Relaxed crystal structures

LaMg4Cu (P-62m), relaxed in revTPSS:
{"group": "P-62m", "cell": {"a": 10.266, "c": 4.514}, "sites": [["La", "3f", 0.4068, 0, 0], ["Mg", "3f", 0.7461, 0, 0], ["Mg", "3g", 0.1657, 0, 0.5], ["Mg", "6k", 0.184, 0.7033, 0.5], ["Cu", "1a", 0, 0, 0], ["Cu", "2c", "1/3", "2/3", 0]]}

BaCaMg (I4/mmm), relaxed in r2SCAN:
{"group": "I4/mmm", "cell": {"a": 5.372, "c": 18.891}, "sites": [["Ba", "4e", 0, 0, 0.3216], ["Ca", "4c", 0, 0.5, 0], ["Mg", "4e", 0, 0, 0.1163]]}

SrMg2Zn3 (Cmcm), relaxed in r2SCAN:
{"group": "Cmcm", "cell": {"a": 10.795, "b": 8.35, "c": 5.976}, "sites": [["Sr", "4c", 0, 0.1775, 0.25], ["Mg", "8e", 0.2924, 0, 0], ["Zn", "4c", 0, 0.5793, 0.25], ["Zn", "8g", 0.1598, 0.7894, 0.25]]}

SrMg2Zn3 (Cmmm), relaxed in r2SCAN:
{"group": "Cmmm", "cell": {"a": 6.164, "b": 9.468, "c": 4.421}, "sites": [["Sr", "2a", 0, 0, 0], ["Mg", "4f", 0.25, 0.25, 0.5], ["Zn", "2c", 0.5, 0, 0.5], ["Zn", "4i", 0, 0.3545, 0]]}

SrMg2Zn3 (P6/mmm), relaxed in r2SCAN:
{"group": "P6/mmm", "cell": {"a": 5.744, "c": 4.463}, "sites": [["Sr", "1a", 0, 0, 0], ["Mg", "2c", "1/3", "2/3", 0], ["Zn", "3g", 0.5, 0, 0.5]]}
